Relaxed point defects in SnPOF7 (Pbca)

Each is one defect in a periodic cell, named by the atoms that it adds and removes. Nearby atoms may have rearranged, and its site needn't be the most stable one. Unless it was free, the lattice is the bulk crystal's, which may come from another functional.

Si in place of one P atom (F56O8P7SiSn8, charge -1), loosely relaxed in r2SCAN+rVV10:
80
Lattice="-10.0147 0 0 0 0 -10.4497 0 -11.0098 0" pbc="T T T"
F -7.081 -6.94 -10.173
F -2.012 -6.733 -10.138
F -7.841 -1.292 -10.12
F -2.96 -1.231 -10.147
Sn -8.37 -10.454 -9.854
Sn -6.657 -5.09 -9.933
O -5.713 -3.184 -9.862
O -9.334 -8.738 -9.787
F -4.71 -5.738 -9.298
F -5.348 -0.787 -9.26
F -0.298 -0.283 -9.27
F -9.552 -6.17 -9.206
P -5.549 -2.198 -8.79
Si -9.481 -7.648 -8.647
F -7.011 -4.85 -8.054
F -7.821 -10.526 -8.001
F -3.346 -7.702 -7.959
F -1.646 -2.224 -7.971
F -5.685 -8.055 -7.87
F -4.342 -2.489 -7.923
F -0.748 -7.912 -7.761
F -9.308 -2.482 -7.838
F -6.673 -2.138 -7.788
F -3.003 -10.431 -7.64
F -8.281 -7.667 -7.615
F -2.108 -4.902 -7.591
P -4.497 -7.75 -6.993
P -0.51 -2.23 -6.981
F -4.687 -6.327 -6.547
F -0.389 -0.805 -6.517
F -9.713 -5.743 -6.355
F -5.331 -0.263 -6.396
O -4.35 -8.707 -5.888
O -0.648 -3.202 -5.892
Sn -3.414 -10.589 -5.769
Sn -1.613 -5.083 -5.746
F -2.859 -1.417 -5.595
F -2.247 -6.881 -5.48
F -8.056 -1.281 -5.541
F -6.919 -6.759 -5.384
F -1.935 -9.767 -4.877
F -7.096 -9.594 -4.916
F -3.071 -4.18 -4.887
F -7.925 -4.1 -4.934
Sn -8.5 -5.925 -4.707
Sn -6.546 -0.419 -4.745
O -9.411 -7.82 -4.565
O -5.629 -2.329 -4.623
F -4.617 -10.776 -4.104
F -0.414 -5.248 -4.076
F -9.566 -10.229 -3.952
F -5.431 -4.729 -3.981
P -9.49 -8.803 -3.479
P -5.534 -3.3 -3.527
F -6.945 -0.591 -2.871
F -8.138 -6.025 -2.817
F -3.353 -8.775 -2.708
F -1.675 -3.293 -2.659
F -5.702 -8.651 -2.581
F -0.685 -8.604 -2.6
F -6.69 -3.288 -2.56
F -9.336 -3.158 -2.584
F -4.339 -3.064 -2.636
F -8.335 -8.776 -2.512
F -3.097 -6.033 -2.393
F -1.883 -0.584 -2.375
P -4.483 -8.827 -1.706
P -0.523 -3.33 -1.682
F -4.518 -10.259 -1.252
F -5.419 -5.239 -1.151
F -0.471 -4.759 -1.216
F -9.576 -10.768 -1.138
O -4.392 -7.828 -0.638
O -0.588 -2.338 -0.609
Sn -3.509 -5.896 -0.514
Sn -1.441 -0.382 -0.503
F -2.098 -9.582 -0.373
F -8.095 -4.202 -0.372
F -6.817 -9.751 -0.311
F -2.961 -4.06 -0.312

Si in place of one P atom (F56O8P7SiSn8, charge +1), loosely relaxed in r2SCAN+rVV10:
80
Lattice="-10.0147 0 0 0 0 -10.4497 0 -11.0098 0" pbc="T T T"
F -1.89 -6.765 -10.244
F -7.834 -1.479 -10.206
F -3.16 -1.334 -10.062
F -7.443 -6.922 -9.988
Sn -6.395 -4.832 -9.989
Sn -8.553 -10.745 -9.888
O -5.507 -3.033 -9.753
O -9.454 -8.553 -9.697
F -4.667 -5.77 -9.392
F -0.432 -0.297 -9.269
F -9.598 -5.966 -9.057
F -5.45 -0.627 -9.095
Si -8.676 -7.213 -9
F -0.56 -8.562 -8.759
P -5.447 -2.056 -8.644
F -7.021 -5.09 -8.188
F -8.074 -10.54 -8.055
F -5.522 -7.998 -7.923
F -3.183 -7.722 -7.922
F -1.652 -2.223 -7.869
F -9.319 -2.419 -7.753
F -4.248 -2.258 -7.769
F -6.62 -2.192 -7.708
F -3.001 -10.485 -7.579
F -8.171 -7.65 -7.608
F -2.018 -4.892 -7.57
P -4.361 -7.732 -6.979
P -0.52 -2.216 -6.871
F -4.552 -6.298 -6.568
F -0.434 -0.789 -6.406
F -5.365 -0.216 -6.36
F -9.635 -5.752 -6.315
O -4.313 -8.691 -5.873
O -0.622 -3.208 -5.799
Sn -3.431 -10.605 -5.702
Sn -1.544 -5.114 -5.717
F -2.106 -6.953 -5.584
F -8.063 -1.253 -5.563
F -2.905 -1.431 -5.478
F -6.896 -6.718 -5.44
F -7.145 -9.569 -4.908
F -3.036 -4.278 -4.854
F -1.948 -9.759 -4.836
F -7.918 -4.103 -4.806
Sn -6.589 -0.388 -4.704
O -9.382 -7.84 -4.573
Sn -8.452 -5.946 -4.633
O -5.663 -2.286 -4.62
F -4.674 -10.737 -4.055
F -9.599 -10.272 -4.005
F -0.366 -5.287 -4.02
F -5.436 -4.704 -4.016
P -5.518 -3.278 -3.553
P -9.505 -8.852 -3.521
F -8.052 -6.149 -2.751
F -7.012 -0.541 -2.824
F -5.691 -8.517 -2.67
F -1.646 -3.272 -2.74
F -4.285 -3.061 -2.707
F -3.346 -8.935 -2.639
F -0.702 -8.65 -2.638
F -8.372 -8.874 -2.519
F -3.114 -6.177 -2.52
F -6.623 -3.268 -2.519
F -9.307 -3.017 -2.535
F -2.117 -0.597 -2.344
P -4.542 -8.821 -1.739
P -0.537 -3.27 -1.725
F -4.808 -10.209 -1.221
F -5.423 -5.314 -1.211
F -0.427 -4.694 -1.25
F -9.752 -10.749 -1.083
O -4.426 -7.825 -0.657
Sn -3.398 -5.994 -0.642
O -0.7 -2.306 -0.625
Sn -1.69 -0.461 -0.481
F -7.994 -4.288 -0.378
F -3.003 -4.129 -0.436
F -2.249 -9.651 -0.248
F -7.259 -9.515 -0.174

Si in place of one P atom (F56O8P7SiSn8, atomic moments summing to 0.9 μB), loosely relaxed in r2SCAN+rVV10:
80
Lattice="-10.0147 0 0 0 0 -10.4497 0 -11.0098 0" pbc="T T T"
F -2.011 -6.733 -10.216
F -7.863 -1.403 -10.183
F -3.064 -1.257 -10.093
O -9.138 -8.574 -10.005
Sn -8.446 -10.601 -9.934
F -7.457 -6.877 -9.851
Sn -6.63 -5.012 -9.848
O -5.647 -3.16 -9.782
F -4.773 -5.815 -9.296
F -0.349 -0.188 -9.294
F -5.42 -0.732 -9.228
F -9.521 -5.891 -9.143
Si -9.036 -7.356 -8.847
P -5.518 -2.145 -8.726
F -0.393 -8.035 -8.294
F -7.961 -10.442 -8.089
F -7.007 -4.85 -7.978
F -5.517 -8.079 -7.913
F -3.18 -7.737 -7.908
F -4.306 -2.36 -7.858
F -1.644 -2.208 -7.941
F -9.311 -2.418 -7.825
F -6.663 -2.131 -7.746
F -3.009 -10.487 -7.6
F -8.099 -7.56 -7.604
F -2.043 -4.902 -7.606
P -4.366 -7.771 -6.98
P -0.509 -2.212 -6.947
F -4.579 -6.343 -6.559
F -0.417 -0.789 -6.469
F -5.353 -0.253 -6.369
F -9.648 -5.756 -6.346
O -4.294 -8.719 -5.862
O -0.618 -3.207 -5.877
Sn -1.554 -5.105 -5.758
Sn -3.422 -10.63 -5.723
F -2.121 -6.934 -5.554
F -8.066 -1.264 -5.557
F -2.882 -1.458 -5.532
F -6.861 -6.745 -5.34
F -7.112 -9.601 -4.899
F -3.034 -4.258 -4.886
F -1.939 -9.802 -4.845
F -7.915 -4.105 -4.841
Sn -8.461 -5.944 -4.669
Sn -6.572 -0.427 -4.71
O -9.38 -7.844 -4.609
O -5.659 -2.329 -4.618
F -4.647 -10.79 -4.067
F -0.38 -5.264 -4.065
F -9.59 -10.26 -4
F -5.424 -4.736 -3.999
P -9.495 -8.833 -3.535
P -5.53 -3.311 -3.537
F -8.147 -6.112 -2.768
F -7.004 -0.598 -2.84
F -3.349 -8.843 -2.658
F -0.689 -8.61 -2.657
F -1.664 -3.287 -2.693
F -4.313 -3.074 -2.675
F -5.704 -8.633 -2.622
F -8.355 -8.838 -2.544
F -6.654 -3.313 -2.53
F -9.326 -3.083 -2.524
F -3.279 -6.121 -2.445
F -2.021 -0.591 -2.369
P -4.522 -8.857 -1.712
P -0.545 -3.298 -1.683
F -4.632 -10.284 -1.248
F -0.48 -4.721 -1.204
F -9.673 -10.78 -1.147
F -5.57 -5.368 -1.093
O -4.461 -7.88 -0.616
O -0.675 -2.315 -0.6
Sn -3.564 -5.966 -0.548
Sn -1.581 -0.41 -0.506
F -3.09 -4.109 -0.381
F -7 -9.656 -0.341
F -2.134 -9.588 -0.32
F -8.076 -4.208 -0.339

One interstitial H atom (F56HO8P8Sn8, charge +1), loosely relaxed in r2SCAN+rVV10:
81
Lattice="-10.0147 0 0 0 0 -10.4497 0 -11.0098 0" pbc="T T T"
F -7.028 -7.02 -10.169
F -8.041 -1.528 -10.191
F -1.901 -6.662 -10.123
F -3.203 -1.242 -10.073
Sn -8.63 -10.732 -9.942
O -9.22 -8.75 -9.874
Sn -6.558 -5.156 -9.948
O -5.697 -3.222 -9.779
F -9.5 -6.343 -9.287
F -4.615 -5.73 -9.307
F -0.479 -0.249 -9.272
F -5.534 -0.822 -9.152
P -9.412 -7.756 -8.797
P -5.572 -2.255 -8.687
F -7.843 -10.491 -8.207
F -7.019 -5.029 -8.085
F -0.658 -8.001 -8.01
F -3.318 -7.693 -7.931
F -1.709 -2.194 -7.906
F -5.673 -7.903 -7.821
F -8.329 -7.757 -7.754
F -9.369 -2.419 -7.782
F -4.338 -2.447 -7.843
F -6.691 -2.276 -7.671
F -2.999 -10.428 -7.632
F -2.008 -4.891 -7.607
P -4.46 -7.684 -6.948
P -0.575 -2.202 -6.914
F -4.565 -6.267 -6.464
F -9.662 -5.715 -6.4
F -0.458 -0.774 -6.448
F -5.365 -0.214 -6.396
O -4.363 -8.681 -5.872
Sn -3.416 -10.549 -5.761
O -0.683 -3.176 -5.828
Sn -1.581 -5.093 -5.74
F -2.1 -6.937 -5.58
F -6.963 -6.71 -5.59
F -2.945 -1.386 -5.514
F -8.113 -1.169 -5.414
F -1.935 -9.732 -4.88
F -3.085 -4.263 -4.884
F -7.909 -4 -4.916
F -7.126 -9.555 -4.793
Sn -8.448 -5.846 -4.746
Sn -6.532 -0.358 -4.743
O -9.362 -7.764 -4.607
O -5.691 -2.233 -4.506
F -4.677 -10.712 -4.076
F -0.357 -5.226 -4.085
F -5.473 -4.668 -3.996
F -9.645 -10.138 -3.863
P -9.497 -8.686 -3.479
P -5.545 -3.268 -3.471
F -8.003 -6.008 -2.879
F -1.65 -3.259 -2.755
F -3.215 -8.745 -2.739
F -5.562 -8.381 -2.683
F -6.983 -0.468 -2.736
F -0.661 -8.381 -2.583
F -4.305 -3.062 -2.642
F -8.338 -8.7 -2.503
F -6.659 -3.259 -2.456
F -9.322 -3.012 -2.516
F -2.998 -6 -2.396
F -2.2 -0.55 -2.377
H -7.05 -10.838 -1.767
P -4.373 -8.674 -1.788
P -0.563 -3.258 -1.714
F -4.603 -10.108 -1.354
F -9.784 -10.791 -1.165
F -5.346 -5.234 -1.158
F -0.456 -4.677 -1.236
F -7.125 -10.254 -0.798
O -4.266 -7.75 -0.659
O -0.741 -2.269 -0.641
Sn -3.4 -5.824 -0.518
Sn -1.725 -0.428 -0.519
F -8.056 -4.337 -0.361
F -2.908 -3.973 -0.367
F -2.162 -9.58 -0.291

One interstitial H atom (F56HO8P8Sn8, charge -1), loosely relaxed in r2SCAN+rVV10:
81
Lattice="-10.0147 0 0 0 0 -10.4497 0 -11.0098 0" pbc="T T T"
F -7.162 -6.898 -10.169
F -7.833 -1.477 -10.155
F -2.997 -1.265 -10.11
F -2.012 -6.45 -10.018
Sn -8.374 -10.658 -9.945
Sn -6.642 -5.062 -9.927
O -9.259 -8.746 -9.781
O -5.657 -3.205 -9.794
F -4.677 -5.676 -9.36
F -0.299 -0.286 -9.316
F -5.389 -0.808 -9.171
F -9.578 -6.403 -9.06
H -1.853 -5.644 -8.861
P -5.52 -2.232 -8.705
P -9.335 -7.832 -8.637
F -3.292 -7.783 -8.164
F -7.998 -10.517 -8.061
F -1.807 -5.036 -8.083
F -7.096 -4.913 -8.07
F -4.298 -2.489 -7.855
F -1.59 -2.191 -7.87
F -5.471 -7.797 -7.774
F -0.487 -8.157 -7.731
F -8.151 -7.776 -7.72
F -9.265 -2.306 -7.732
F -6.652 -2.229 -7.714
F -2.986 -10.533 -7.605
P -4.166 -7.638 -6.885
P -0.465 -2.097 -6.849
F -4.56 -6.182 -6.518
F -0.433 -0.635 -6.481
F -9.8 -5.885 -6.276
F -5.413 -0.31 -6.337
F -2.683 -7.304 -6.082
O -4.462 -8.785 -5.948
O -0.595 -3.068 -5.77
Sn -3.524 -10.586 -5.743
Sn -1.758 -5.039 -5.572
F -7.025 -6.803 -5.524
F -2.889 -1.382 -5.504
F -8.157 -1.301 -5.475
F -8.046 -4.121 -4.992
F -2.007 -9.758 -4.867
F -7.192 -9.72 -4.872
Sn -8.496 -5.956 -4.667
O -9.403 -7.931 -4.593
O -5.637 -2.312 -4.646
Sn -6.602 -0.543 -4.618
F -3.92 -3.818 -4.524
F -4.692 -10.757 -4.032
F -9.634 -10.345 -3.939
F -0.338 -5.39 -3.902
F -5.693 -4.894 -3.85
P -5.268 -3.404 -3.666
P -9.467 -8.912 -3.512
F -8.023 -6.209 -2.81
F -1.563 -3.262 -2.796
F -3.33 -8.782 -2.736
F -6.517 -3.208 -2.684
F -7.075 -0.495 -2.745
F -0.632 -8.663 -2.587
F -9.217 -3.16 -2.588
F -8.308 -8.916 -2.545
F -5.688 -8.565 -2.543
F -4.311 -3.065 -2.48
F -2.992 -6.025 -2.445
F -1.987 -0.511 -2.375
P -0.453 -3.307 -1.768
P -4.445 -8.783 -1.724
F -0.459 -4.724 -1.26
F -4.515 -10.191 -1.214
F -5.468 -5.261 -1.186
F -9.6 -10.776 -1.146
O -4.278 -7.771 -0.668
O -0.59 -2.305 -0.708
Sn -3.562 -5.817 -0.622
Sn -1.517 -0.409 -0.515
F -2.915 -4.025 -0.388
F -6.871 -9.776 -0.289
F -2.039 -9.572 -0.291
F -8.157 -4.225 -0.287

One interstitial H atom (F56HO8P8Sn8, charge -3), loosely relaxed in r2SCAN+rVV10:
81
Lattice="-10.0147 0 0 0 0 -10.4497 0 -11.0098 0" pbc="T T T"
F -8.034 -1.427 -10.15
F -3.279 -1.302 -10.154
F -2.118 -6.741 -9.978
Sn -8.638 -10.616 -9.9
O -5.804 -3.144 -9.926
O -9.577 -8.827 -9.73
F -7.794 -7.371 -9.605
F -4.938 -5.83 -9.512
F -0.518 -0.291 -9.286
F -9.64 -6.217 -9.238
F -5.546 -0.75 -9.176
P -9.279 -7.665 -8.808
P -5.605 -2.222 -8.829
F -8.076 -10.564 -8.05
F -5.667 -8.029 -8.053
F -7.453 -4.867 -7.954
F -4.359 -2.473 -7.996
F -3.465 -7.927 -7.881
F -0.577 -7.766 -7.945
F -9.4 -2.297 -7.858
F -2.94 -10.535 -7.672
F -6.677 -2.253 -7.748
F -1.734 -2.068 -7.74
F -1.542 -4.658 -7.575
F -8.419 -7.79 -7.524
H -8.212 -5.038 -7.36
P -4.689 -7.589 -6.919
P -0.506 -2.033 -6.869
F -4.148 -6.127 -6.811
F -0.353 -0.582 -6.495
F -9.25 -5.377 -6.436
F -5.341 -0.17 -6.434
F -5.999 -7.041 -6.106
Sn -3.423 -10.4 -5.811
O -4.374 -8.619 -5.837
Sn -1.143 -5.004 -5.715
O -0.464 -2.95 -5.728
F -1.646 -6.844 -5.571
F -8.002 -1.274 -5.609
F -2.823 -1.197 -5.473
F -7.175 -9.609 -4.95
F -1.887 -9.613 -4.945
F -2.721 -4.28 -4.912
Sn -6.503 -0.41 -4.756
O -5.494 -2.171 -4.581
O -9.408 -7.923 -4.423
Sn -7.973 -6.076 -4.269
F -7.184 -3.723 -4.204
F -4.656 -10.647 -4.124
F -9.968 -5.149 -4.058
F -5.223 -4.738 -4.138
F -9.657 -10.384 -3.882
P -5.609 -3.325 -3.624
P -9.597 -8.949 -3.416
F -4.22 -3.169 -2.909
F -7.056 -0.51 -2.904
F -3.391 -8.948 -2.668
F -5.734 -8.67 -2.579
F -1.267 -3.113 -2.609
F -0.807 -8.764 -2.548
F -8.474 -8.966 -2.387
F -2.192 -0.512 -2.411
F -2.867 -6.379 -2.298
F -9.08 -3.047 -2.326
F -8.057 -6.011 -2.185
F -6.323 -3.194 -2.245
P -4.531 -8.942 -1.685
F -5.292 -5.574 -1.551
F -0.733 -4.879 -1.384
P -0.268 -3.397 -1.401
F -4.711 -10.38 -1.277
F -9.799 -10.864 -1.151
O -4.433 -7.984 -0.591
Sn -3.548 -5.974 -0.532
O -0.804 -2.338 -0.464
Sn -1.717 -0.554 -0.543
F -7.092 -9.834 -0.31
F -2.281 -9.728 -0.304
F -3.125 -4.114 -0.308
F -9.171 -3.859 -0.258
Sn -6.96 -5.196 -0.078

One interstitial H atom (F56HO8P8Sn8, charge -2, atomic moments summing to 0.8 μB), loosely relaxed in r2SCAN+rVV10:
81
Lattice="-10.0147 0 0 0 0 -10.4497 0 -11.0098 0" pbc="T T T"
F -7.111 -6.93 -10.125
F -7.935 -1.473 -10.103
F -3.047 -1.24 -10.058
Sn -6.475 -5.108 -9.988
Sn -8.426 -10.638 -9.898
O -9.242 -8.695 -9.755
O -5.645 -3.133 -9.847
F -1.827 -6.179 -9.523
F -4.576 -5.602 -9.361
F -0.346 -0.252 -9.261
F -5.443 -0.763 -9.137
F -9.401 -6.319 -9.022
P -5.566 -2.208 -8.72
P -9.291 -7.763 -8.621
H -1.9 -5.522 -8.535
F -3.518 -7.96 -8.417
F -7.006 -4.869 -8.148
F -8.014 -10.51 -8.025
F -0.497 -8.024 -7.767
F -5.619 -7.714 -7.801
F -4.373 -2.463 -7.825
F -1.716 -2.257 -7.837
F -6.725 -2.22 -7.755
F -2.928 -10.541 -7.63
F -8.155 -7.826 -7.647
F -1.938 -4.914 -7.625
F -9.424 -2.616 -7.624
P -4.221 -7.676 -7.062
P -0.628 -2.286 -6.78
F -4.473 -6.202 -6.626
F -2.661 -7.452 -6.443
F -0.457 -0.828 -6.426
F -5.421 -0.288 -6.397
F -9.771 -5.884 -6.202
O -4.529 -8.787 -6.075
Sn -3.538 -10.533 -5.788
O -0.846 -3.206 -5.672
F -6.987 -6.761 -5.585
F -8.155 -1.316 -5.525
F -2.911 -1.323 -5.497
Sn -1.817 -5.269 -5.348
F -7.99 -4.069 -4.999
F -7.236 -9.728 -4.93
F -2.056 -9.687 -4.876
Sn -8.42 -5.912 -4.654
F -3.848 -3.734 -4.665
O -5.616 -2.29 -4.721
Sn -6.611 -0.541 -4.677
O -9.38 -7.903 -4.57
F -4.72 -10.736 -4.094
F -9.675 -10.323 -3.954
F -5.583 -4.868 -3.965
F -0.155 -5.344 -3.766
P -5.186 -3.377 -3.755
P -9.491 -8.896 -3.509
F -7.814 -6.277 -2.858
F -1.493 -3.237 -2.76
F -7.105 -0.518 -2.809
F -3.445 -8.772 -2.714
F -2.882 -5.821 -2.684
F -6.413 -3.221 -2.742
F -5.802 -8.748 -2.627
F -0.674 -8.643 -2.604
F -4.207 -3.015 -2.603
F -8.355 -8.94 -2.517
F -9.168 -3.042 -2.484
F -1.993 -0.511 -2.335
P -4.596 -8.902 -1.725
P -0.42 -3.258 -1.699
F -4.556 -10.372 -1.358
F -5.327 -5.255 -1.219
F -0.358 -4.674 -1.196
F -9.653 -10.739 -1.098
Sn -3.286 -5.875 -0.688
O -4.525 -7.953 -0.629
O -0.6 -2.262 -0.637
F -2.786 -3.979 -0.452
Sn -1.567 -0.392 -0.465
F -7.999 -4.285 -0.356
F -6.902 -9.844 -0.294
F -2.065 -9.55 -0.259

One interstitial H atom (F56HO8P8Sn8, atomic moments summing to 0.8 μB), loosely relaxed in r2SCAN+rVV10:
81
Lattice="-10.0147 0 0 0 0 -10.4497 0 -11.0098 0" pbc="T T T"
F -7.971 -1.506 -10.192
F -1.948 -6.707 -10.106
F -3.099 -1.173 -10.098
Sn -8.456 -10.661 -9.97
F -7.091 -7.009 -10.006
O -9.354 -8.745 -9.832
O -5.486 -3.042 -9.842
Sn -6.595 -5.116 -9.694
F -0.374 -0.275 -9.323
F -9.56 -6.326 -9.228
F -4.581 -5.751 -9.23
F -5.469 -0.619 -9.117
P -9.477 -7.756 -8.759
P -5.441 -2.085 -8.744
F -8.023 -10.521 -8.099
F -0.703 -7.961 -7.923
F -3.329 -7.751 -7.921
F -1.662 -2.214 -7.926
F -5.683 -7.963 -7.799
F -9.324 -2.444 -7.816
F -6.606 -2.211 -7.772
F -4.247 -2.243 -7.825
F -8.378 -7.777 -7.724
F -6.949 -5.172 -7.727
F -2.983 -10.475 -7.558
F -2 -4.907 -7.641
P -4.469 -7.733 -6.935
P -0.521 -2.217 -6.943
F -4.562 -6.308 -6.465
F -0.415 -0.797 -6.466
F -9.663 -5.766 -6.443
F -5.358 -0.254 -6.347
O -0.635 -3.21 -5.867
O -4.358 -8.709 -5.845
Sn -1.588 -5.092 -5.773
Sn -3.444 -10.602 -5.691
F -2.086 -6.939 -5.591
F -2.865 -1.417 -5.464
F -8.065 -1.31 -5.527
F -6.896 -6.857 -5.437
F -1.949 -9.736 -4.865
F -7.168 -9.62 -4.938
F -3.075 -4.271 -4.903
Sn -8.46 -5.976 -4.813
F -7.889 -4.143 -4.816
Sn -6.577 -0.427 -4.704
O -9.387 -7.842 -4.629
O -5.646 -2.32 -4.556
F -0.332 -5.283 -4.131
F -4.671 -10.754 -4.044
F -9.616 -10.251 -4.011
F -5.42 -4.708 -3.871
P -9.508 -8.828 -3.545
P -5.522 -3.27 -3.445
F -8.049 -6.176 -2.876
F -1.779 -3.223 -2.821
F -7.028 -0.557 -2.837
F -3.369 -8.781 -2.706
F -0.699 -8.579 -2.676
F -9.452 -3.009 -2.661
F -8.368 -8.827 -2.558
F -4.315 -3.012 -2.581
F -5.714 -8.555 -2.533
F -6.666 -3.238 -2.462
F -2.971 -6.105 -2.37
F -2.037 -0.505 -2.4
H -8.078 -5.401 -1.784
P -0.668 -3.246 -1.807
P -4.482 -8.79 -1.687
F -0.558 -4.684 -1.38
F -9.689 -10.773 -1.176
F -4.573 -10.226 -1.241
F -5.337 -5.296 -1.104
F -8.131 -4.792 -0.987
O -0.753 -2.294 -0.697
O -4.341 -7.829 -0.593
Sn -3.461 -5.889 -0.511
Sn -1.606 -0.368 -0.526
F -6.979 -9.831 -0.391
F -2.865 -4.051 -0.387
F -2.096 -9.531 -0.318

One F vacancy (F55O8P8Sn8, charge +1), loosely relaxed in r2SCAN+rVV10:
79
Lattice="-10.0151 0 0 0 0 -10.4497 0 -11.0096 0" pbc="T T T"
F -7.096 -6.97 -10.091
F -1.943 -6.772 -10.092
F -7.892 -1.471 -10.133
F -3.061 -1.239 -10.143
Sn -8.426 -10.637 -9.976
O -9.348 -8.722 -9.886
Sn -6.548 -5.138 -9.858
O -5.654 -3.246 -9.742
F -9.583 -6.31 -9.289
F -4.647 -5.787 -9.254
F -0.346 -0.239 -9.333
F -5.436 -0.814 -9.207
P -9.51 -7.737 -8.82
P -5.522 -2.223 -8.698
F -8.002 -10.432 -8.11
F -0.723 -7.96 -7.97
F -7.075 -5.025 -7.992
F -3.341 -7.748 -7.944
F -1.666 -2.118 -7.946
F -5.7 -7.984 -7.807
F -8.41 -7.72 -7.771
F -9.323 -2.389 -7.826
F -4.298 -2.427 -7.839
F -2.23 -4.806 -7.657
F -6.653 -2.218 -7.699
F -2.997 -10.465 -7.571
P -4.474 -7.757 -6.954
P -0.526 -2.155 -6.967
F -9.772 -5.658 -6.694
F -4.594 -6.326 -6.487
F -0.391 -0.757 -6.445
F -5.346 -0.278 -6.336
O -4.348 -8.716 -5.852
O -0.656 -3.185 -5.919
Sn -1.744 -4.964 -5.816
Sn -3.422 -10.613 -5.7
F -2.071 -6.844 -5.623
F -6.935 -6.813 -5.481
F -2.835 -1.43 -5.504
F -8.03 -1.323 -5.507
Sn -8.588 -5.958 -5.16
F -1.924 -9.73 -4.883
F -7.137 -9.593 -4.907
F -3.137 -4.158 -4.813
Sn -6.556 -0.411 -4.68
O -9.355 -7.758 -4.583
F -7.855 -4.293 -4.609
O -5.634 -2.314 -4.492
F -0.313 -5.281 -4.281
F -4.637 -10.753 -4.049
F -9.554 -10.177 -3.974
F -5.383 -4.693 -3.798
P -9.487 -8.761 -3.504
P -5.482 -3.251 -3.373
F -7.007 -0.507 -2.813
F -3.336 -8.794 -2.701
F -0.701 -8.527 -2.672
F -1.631 -3.308 -2.723
F -5.685 -8.578 -2.563
F -9.302 -3.062 -2.558
F -8.356 -8.682 -2.512
F -4.262 -2.996 -2.526
F -2.993 -6.076 -2.368
F -6.616 -3.232 -2.377
F -2.002 -0.598 -2.411
P -4.464 -8.808 -1.699
P -0.516 -3.29 -1.707
F -0.407 -4.724 -1.258
F -9.642 -10.782 -1.192
F -4.56 -10.233 -1.234
F -5.362 -5.278 -1.105
O -4.352 -7.823 -0.618
O -0.65 -2.316 -0.623
Sn -3.439 -5.932 -0.496
Sn -1.567 -0.406 -0.545
F -6.948 -9.778 -0.381
F -2.08 -9.567 -0.39
F -8.026 -4.366 -0.353
F -2.875 -4.104 -0.298

One F vacancy (F55O8P8Sn8, charge -1), loosely relaxed in r2SCAN+rVV10:
79
Lattice="-10.0151 0 0 0 0 -10.4497 0 -11.0096 0" pbc="T T T"
F -7.153 -6.888 -10.165
F -1.985 -6.737 -10.121
F -7.938 -1.383 -10.107
F -3.093 -1.26 -10.062
Sn -6.585 -5.055 -9.951
Sn -8.511 -10.567 -9.904
O -9.427 -8.669 -9.763
O -5.681 -3.158 -9.834
F -4.663 -5.713 -9.316
F -0.406 -0.245 -9.273
F -9.587 -6.245 -9.221
F -5.452 -0.756 -9.214
P -9.499 -7.653 -8.703
P -5.546 -2.182 -8.747
F -8.026 -10.401 -8.05
F -7.018 -4.876 -8.092
F -5.669 -7.839 -7.853
F -3.334 -7.66 -7.929
F -4.324 -2.418 -7.897
F -0.683 -7.831 -7.809
F -8.336 -7.651 -7.75
F -9.317 -2.402 -7.824
F -1.65 -2.243 -7.801
F -6.67 -2.179 -7.743
F -3.023 -10.365 -7.631
F -1.414 -4.934 -7.585
P -4.481 -7.618 -6.941
P -0.459 -2.176 -6.871
F -4.529 -6.179 -6.516
F -0.37 -0.712 -6.509
F -5.365 -0.194 -6.387
F -9.341 -5.658 -6.037
O -4.38 -8.612 -5.866
Sn -3.471 -10.53 -5.763
F -6.786 -6.94 -5.683
O -0.463 -3.094 -5.733
F -2.054 -6.9 -5.63
Sn -1.298 -5.115 -5.65
F -2.841 -1.323 -5.554
F -8.054 -1.31 -5.538
F -2.937 -4.197 -5.231
F -1.958 -9.693 -4.938
F -7.148 -9.688 -4.839
F -7.023 -4.008 -4.794
O -9.476 -8.103 -4.733
Sn -6.535 -0.5 -4.67
O -5.53 -2.259 -4.645
Sn -8.06 -6.187 -4.379
F -4.648 -10.687 -4.08
F -5.15 -4.876 -4.021
F -9.678 -10.497 -3.907
F -0.556 -5.221 -3.835
P -5.755 -3.472 -3.769
P -9.638 -9.014 -3.612
F -7.009 -0.628 -2.804
F -3.429 -8.81 -2.688
F -0.836 -8.76 -2.735
F -4.601 -3.152 -2.725
F -1.852 -3.247 -2.691
F -9.494 -3.016 -2.685
F -8.522 -8.903 -2.572
F -6.814 -3.472 -2.638
F -5.779 -8.566 -2.536
F -3.027 -6.153 -2.394
F -2.061 -0.496 -2.357
P -0.661 -3.258 -1.775
P -4.552 -8.803 -1.685
F -0.502 -4.668 -1.274
F -4.662 -10.226 -1.214
F -5.404 -5.296 -1.168
F -9.724 -10.737 -1.106
O -0.714 -2.28 -0.678
O -4.414 -7.816 -0.61
Sn -3.474 -5.91 -0.549
Sn -1.624 -0.399 -0.486
F -8.09 -4.276 -0.396
F -7.034 -9.712 -0.327
F -2.196 -9.583 -0.257
F -2.944 -4.074 -0.346
